Relaxed structures from a DFT study of N on Si's site next to interstitial C in Si (Fd-3m)

They can include metastable forms, forms that only their symmetry keeps from distorting, and reference structures, such as a clean host or a free molecule. Many lattices were held, and may come from another functional. Learned potentials proposed many of the starting structures, and made any amorphous part.

A supercell with the defect (1 C, 1 N and 63 Si atoms, charge -1), relaxed in r2SCAN:
65
Lattice="10.8884 0 0 0 0 10.8885 0 -10.8885 0" pbc="T T T"
Si 6.85 -5.353 0.624
Si 3.332 -2.009 0.649
Si 0.659 -10.163 0.676
Si 6.135 -10.207 0.673
Si 3.377 -7.511 0.715
Si 0.683 -4.769 0.686
Si 8.913 -2.02 0.701
N 5.194 -4.829 0.826
Si 8.704 -7.331 0.867
Si 4.598 -3.552 1.888
Si 4.867 -8.766 2.032
Si 10.173 -8.808 2.046
Si 7.485 -0.704 2.031
Si 2.022 -0.642 2.046
Si 2.009 -6.153 2.076
Si 10.18 -3.466 2.073
C 7.677 -6.178 2.16
Si 6.38 -7.296 3.236
Si 8.74 -4.976 3.302
Si 6.081 -2.181 3.25
Si 3.461 -10.18 3.392
Si 8.846 -10.224 3.402
Si 0.667 -7.521 3.441
Si 3.358 -4.78 3.437
Si 0.674 -2.068 3.42
Si 7.51 -8.805 4.727
Si 4.852 -6.108 4.688
Si 7.467 -3.483 4.67
Si 4.795 -0.749 4.69
Si 2.074 -8.854 4.771
Si 10.187 -6.149 4.773
Si 2.054 -3.4 4.79
Si 10.21 -0.687 4.765
Si 0.687 -10.208 6.129
Si 6.123 -10.224 6.081
Si 3.461 -7.483 6.091
Si 0.686 -4.773 6.108
Si 6.129 -4.764 6.134
Si 8.816 -2.072 6.066
Si 3.432 -2.039 6.132
Si 8.834 -7.493 6.171
Si 10.225 -3.388 7.424
Si 10.204 -8.859 7.509
Si 4.822 -8.804 7.482
Si 2.054 -6.131 7.479
Si 7.477 -6.11 7.533
Si 4.773 -3.414 7.514
Si 2.07 -0.663 7.48
Si 7.48 -0.706 7.497
Si 3.449 -10.197 8.825
Si 8.935 -4.753 8.805
Si 0.641 -1.994 8.807
Si 8.791 -10.157 8.887
Si 0.678 -7.502 8.877
Si 3.356 -4.739 8.869
Si 6.163 -2.124 8.928
Si 6.046 -7.332 8.986
Si 2.071 -8.86 10.201
Si 1.971 -3.355 10.174
Si 4.779 -0.693 10.209
Si 10.198 -0.63 10.199
Si 7.449 -8.722 10.282
Si 10.182 -6.137 10.257
Si 7.659 -3.47 10.263
Si 4.656 -5.961 10.421

A supercell with the defect (1 C, 1 N and 63 Si atoms, charge -1), relaxed in HSE06:
65
Lattice="10.8884 0 0 0 0 10.8885 0 -10.8885 0" pbc="T T T"
Si 6.866 -5.374 0.607
Si 3.338 -2.016 0.646
Si 0.662 -10.168 0.677
Si 6.134 -10.207 0.674
Si 3.366 -7.515 0.719
Si 0.681 -4.769 0.687
Si 8.912 -2.017 0.701
N 5.207 -4.851 0.806
Si 8.709 -7.335 0.88
Si 4.61 -3.573 1.869
Si 4.869 -8.762 2.032
Si 7.485 -0.703 2.032
Si 2.027 -0.646 2.044
Si 10.18 -8.813 2.052
Si 2.003 -6.154 2.079
Si 10.178 -3.466 2.072
C 7.683 -6.182 2.16
Si 6.388 -7.293 3.232
Si 6.081 -2.188 3.246
Si 8.737 -4.981 3.299
Si 3.462 -10.179 3.391
Si 8.847 -10.225 3.406
Si 0.667 -7.523 3.449
Si 3.365 -4.785 3.429
Si 0.675 -2.069 3.419
Si 7.51 -8.804 4.727
Si 4.855 -6.111 4.687
Si 7.466 -3.486 4.669
Si 4.795 -0.749 4.687
Si 2.077 -8.856 4.774
Si 10.182 -6.149 4.774
Si 2.059 -3.401 4.783
Si 10.212 -0.688 4.766
Si 0.685 -10.207 6.131
Si 6.122 -10.219 6.083
Si 3.463 -7.484 6.094
Si 0.685 -4.77 6.101
Si 6.126 -4.763 6.136
Si 8.815 -2.073 6.066
Si 3.431 -2.038 6.131
Si 8.829 -7.492 6.176
Si 10.227 -3.386 7.421
Si 10.202 -8.858 7.511
Si 4.831 -8.789 7.494
Si 2.045 -6.133 7.473
Si 7.478 -6.101 7.54
Si 4.77 -3.412 7.514
Si 2.071 -0.66 7.48
Si 7.478 -0.704 7.495
Si 3.452 -10.192 8.823
Si 8.938 -4.747 8.808
Si 0.638 -1.988 8.806
Si 8.787 -10.156 8.889
Si 0.673 -7.501 8.881
Si 3.338 -4.732 8.859
Si 6.164 -2.123 8.928
Si 6.059 -7.306 9.017
Si 2.068 -8.862 10.199
Si 1.963 -3.351 10.173
Si 4.779 -0.691 10.206
Si 10.196 -0.627 10.199
Si 7.452 -8.718 10.293
Si 10.176 -6.136 10.261
Si 7.66 -3.468 10.266
Si 4.619 -5.956 10.416

A supercell with the defect (1 C, 1 N and 63 Si atoms, charge -1), relaxed in PBEsol:
65
Lattice="10.8884 0 0 0 0 10.8885 0 -10.8885 0" pbc="T T T"
Si 6.875 -5.387 0.596
Si 3.334 -2.012 0.643
Si 0.657 -10.172 0.675
Si 6.138 -10.21 0.673
Si 3.358 -7.529 0.725
Si 0.682 -4.771 0.687
Si 8.911 -2.022 0.707
N 5.205 -4.864 0.803
Si 8.711 -7.334 0.884
Si 4.609 -3.571 1.865
Si 4.878 -8.761 2.034
Si 7.485 -0.705 2.036
Si 2.024 -0.644 2.046
Si 10.182 -8.813 2.052
Si 2.003 -6.155 2.082
Si 10.177 -3.472 2.079
C 7.681 -6.181 2.16
Si 6.393 -7.29 3.231
Si 6.076 -2.192 3.239
Si 8.734 -4.984 3.302
Si 3.467 -10.178 3.39
Si 8.848 -10.226 3.407
Si 3.37 -4.787 3.431
Si 0.676 -2.072 3.419
Si 0.67 -7.528 3.454
Si 7.509 -8.803 4.728
Si 4.862 -6.112 4.685
Si 7.465 -3.486 4.665
Si 4.8 -0.751 4.685
Si 2.084 -8.857 4.78
Si 10.181 -6.151 4.774
Si 2.066 -3.398 4.782
Si 10.215 -0.689 4.767
Si 0.687 -10.207 6.132
Si 6.119 -10.215 6.087
Si 3.468 -7.479 6.096
Si 0.685 -4.77 6.094
Si 6.128 -4.762 6.137
Si 8.807 -2.069 6.059
Si 3.434 -2.033 6.13
Si 8.828 -7.494 6.179
Si 10.229 -3.379 7.41
Si 10.2 -8.864 7.514
Si 4.844 -8.77 7.506
Si 2.038 -6.134 7.467
Si 7.482 -6.099 7.542
Si 4.769 -3.412 7.514
Si 2.077 -0.655 7.481
Si 7.475 -0.706 7.495
Si 3.462 -10.187 8.819
Si 3.323 -4.725 8.849
Si 8.95 -4.746 8.802
Si 0.634 -1.98 8.8
Si 8.777 -10.155 8.891
Si 0.673 -7.505 8.881
Si 6.164 -2.126 8.929
Si 6.065 -7.283 9.039
Si 2.067 -8.871 10.196
Si 1.953 -3.345 10.172
Si 4.781 -0.692 10.205
Si 10.187 -0.629 10.197
Si 7.455 -8.711 10.299
Si 10.177 -6.142 10.262
Si 7.659 -3.471 10.26
Si 4.586 -5.956 10.411

A supercell with the defect (1 C, 1 N and 63 Si atoms, charge -1), relaxed in RPBE:
65
Lattice="10.8884 0 0 0 0 10.8885 0 -10.8885 0" pbc="T T T"
Si 6.874 -5.384 0.593
Si 3.333 -2.009 0.644
Si 0.659 -10.17 0.677
Si 6.137 -10.209 0.673
Si 3.362 -7.524 0.722
Si 0.682 -4.771 0.686
Si 8.911 -2.021 0.706
N 5.204 -4.851 0.807
Si 8.712 -7.337 0.876
Si 4.606 -3.558 1.876
Si 4.873 -8.764 2.035
Si 10.18 -8.813 2.05
Si 7.484 -0.704 2.035
Si 2.024 -0.643 2.047
Si 2.003 -6.155 2.08
Si 10.178 -3.469 2.077
C 7.683 -6.181 2.163
Si 6.385 -7.295 3.236
Si 6.077 -2.184 3.247
Si 8.739 -4.977 3.305
Si 3.465 -10.178 3.391
Si 8.846 -10.225 3.405
Si 3.366 -4.785 3.433
Si 0.676 -2.069 3.418
Si 0.668 -7.526 3.451
Si 7.507 -8.806 4.729
Si 4.857 -6.112 4.687
Si 7.465 -3.483 4.668
Si 4.799 -0.748 4.69
Si 2.081 -8.857 4.777
Si 10.183 -6.149 4.775
Si 2.062 -3.398 4.785
Si 10.212 -0.688 4.766
Si 0.686 -10.207 6.131
Si 6.12 -10.216 6.088
Si 3.466 -7.48 6.095
Si 0.685 -4.77 6.098
Si 6.128 -4.763 6.136
Si 8.808 -2.069 6.062
Si 3.434 -2.035 6.131
Si 8.828 -7.493 6.176
Si 10.227 -3.381 7.414
Si 10.201 -8.862 7.512
Si 4.839 -8.778 7.5
Si 2.041 -6.134 7.47
Si 7.48 -6.102 7.539
Si 4.771 -3.413 7.515
Si 2.075 -0.658 7.481
Si 7.475 -0.705 7.496
Si 3.459 -10.189 8.819
Si 8.945 -4.747 8.802
Si 0.637 -1.985 8.803
Si 8.782 -10.157 8.889
Si 0.674 -7.504 8.879
Si 3.332 -4.731 8.853
Si 6.165 -2.125 8.929
Si 6.061 -7.299 9.024
Si 2.067 -8.869 10.196
Si 1.959 -3.35 10.173
Si 4.781 -0.692 10.206
Si 10.191 -0.63 10.198
Si 7.455 -8.717 10.293
Si 10.178 -6.141 10.259
Si 7.66 -3.469 10.26
Si 4.606 -5.962 10.408
